Relaxed crystal structures

RbF·H2O (Cm), relaxed in r2SCAN+rVV10:
{"group": "Cm", "cell": {"a": 7.671, "b": 4.06, "c": 4.591, "beta": 100.27}, "sites": [["Rb", "2a", 0, 0, 0], ["O", "2a", 0.7188, 0, 0.358], ["F", "2a", 0.2826, 0, 0.7099], ["H", "4b", 0.7411, 0.1933, 0.4916]]}

RbCl·H2O (Pmm2), relaxed in r2SCAN+rVV10:
{"group": "Pmm2", "cell": {"a": 4.265, "b": 4.585, "c": 5.121}, "sites": [["Rb", "1a", 0, 0, 0], ["Cl", "1d", 0.5, 0.5, 0.804], ["O", "1c", 0.5, 0, 0.3835], ["H", "2h", 0.5, 0.1685, 0.5004]]}

RbAu(OH)4 (I222), relaxed in r2SCAN+rVV10:
{"group": "I222", "cell": {"a": 8.904, "b": 4.019, "c": 6.335}, "sites": [["Rb", "2a", 0, 0, 0], ["Au", "2b", 0.5, 0, 0], ["O", "8k", 0.1525, 0.4813, 0.2708], ["H", "8k", 0.2213, 0.6744, 0.2751]]}

RbAu(OH)4 (C2/m), relaxed in r2SCAN+rVV10:
{"group": "C2/m", "cell": {"a": 3.877, "b": 9.146, "c": 6.485, "beta": 92.96}, "sites": [["Rb", "2a", 0, 0, 0], ["Au", "2d", 0.5, 0, 0.5], ["O", "8j", 0.5478, 0.1502, 0.2817], ["H", "8j", 0.3694, 0.2258, 0.3025]]}

RbCu(OH)4 (C2/m), relaxed in r2SCAN+rVV10:
{"group": "C2/m", "cell": {"a": 3.838, "b": 8.923, "c": 6.304, "beta": 94.78}, "sites": [["Rb", "2a", 0, 0, 0], ["Cu", "2d", 0.5, 0, 0.5], ["O", "8j", 0.5633, 0.1424, 0.3009], ["H", "8j", 0.402, 0.2254, 0.3264]]}

RbAg(OH)4 (C2/m), relaxed in r2SCAN+rVV10:
{"group": "C2/m", "cell": {"a": 3.823, "b": 9.238, "c": 6.495, "beta": 94.21}, "sites": [["Rb", "2a", 0, 0, 0], ["Ag", "2d", 0.5, 0, 0.5], ["O", "8j", 0.5619, 0.1486, 0.2857], ["H", "8j", 0.3882, 0.2257, 0.3078]]}

RbF·H2O (Pmma), relaxed in r2SCAN:
{"group": "Pmma", "cell": {"a": 7.705, "b": 3.852, "c": 4.904}, "sites": [["Rb", "2a", 0, 0, 0], ["F", "2f", 0.25, 0.5, 0.813], ["O", "2e", 0.25, 0, 0.4458], ["H", "4k", 0.25, 0.202, 0.5691]]}

Rb2ClF·2H2O (Pmm2), relaxed in r2SCAN:
{"group": "Pmm2", "cell": {"a": 8.162, "b": 4.143, "c": 5.169}, "sites": [["Rb", "2e", 0.2242, 0, 0], ["F", "1b", 0, 0.5, 0.7984], ["Cl", "1d", 0.5, 0.5, 0.2094], ["O", "1a", 0, 0, 0.4618], ["O", "1c", 0.5, 0, 0.6551], ["H", "2g", 0, 0.191, 0.5753], ["H", "2h", 0.5, 0.1827, 0.5359]]}

Rb2ClF·2H2O (Pmm2), relaxed in r2SCAN+rVV10:
{"group": "Pmm2", "cell": {"a": 8.075, "b": 4.109, "c": 5.124}, "sites": [["Rb", "2e", 0.2232, 0, 0], ["F", "1b", 0, 0.5, 0.7982], ["Cl", "1d", 0.5, 0.5, 0.2084], ["O", "1a", 0, 0, 0.4599], ["O", "1c", 0.5, 0, 0.657], ["H", "2g", 0, 0.1928, 0.5745], ["H", "2h", 0.5, 0.1843, 0.5365]]}

RbF·H2O (C2/m), relaxed in r2SCAN:
{"group": "C2/m", "cell": {"a": 10.841, "b": 4.095, "c": 7.788, "beta": 122.82}, "sites": [["Rb", "4i", 0.2469, 0, 0.2364], ["F", "4i", 0.0935, 0, 0.8144], ["O", "4i", 0.4183, 0, 0.6879], ["H", "8j", 0.4847, 0.1915, 0.7357]]}

RbAu(OH)4 (Amm2), relaxed in r2SCAN:
{"group": "Amm2", "cell": {"a": 6.597, "b": 9.117, "c": 3.951}, "sites": [["Rb", "2a", 0, 0, 0], ["Au", "2b", 0.5, 0, 0.5063], ["O", "8f", 0.2814, 0.1503, 0.5208], ["H", "8f", 0.3043, 0.2226, 0.3381]]}

RbCu(OH)4 (Amm2), relaxed in r2SCAN+rVV10:
{"group": "Amm2", "cell": {"a": 6.353, "b": 8.82, "c": 3.855}, "sites": [["Rb", "2a", 0, 0, 0], ["Cu", "2b", 0.5, 0, 0.5007], ["O", "8f", 0.2949, 0.1436, 0.5131], ["H", "8f", 0.3231, 0.2237, 0.3397]]}
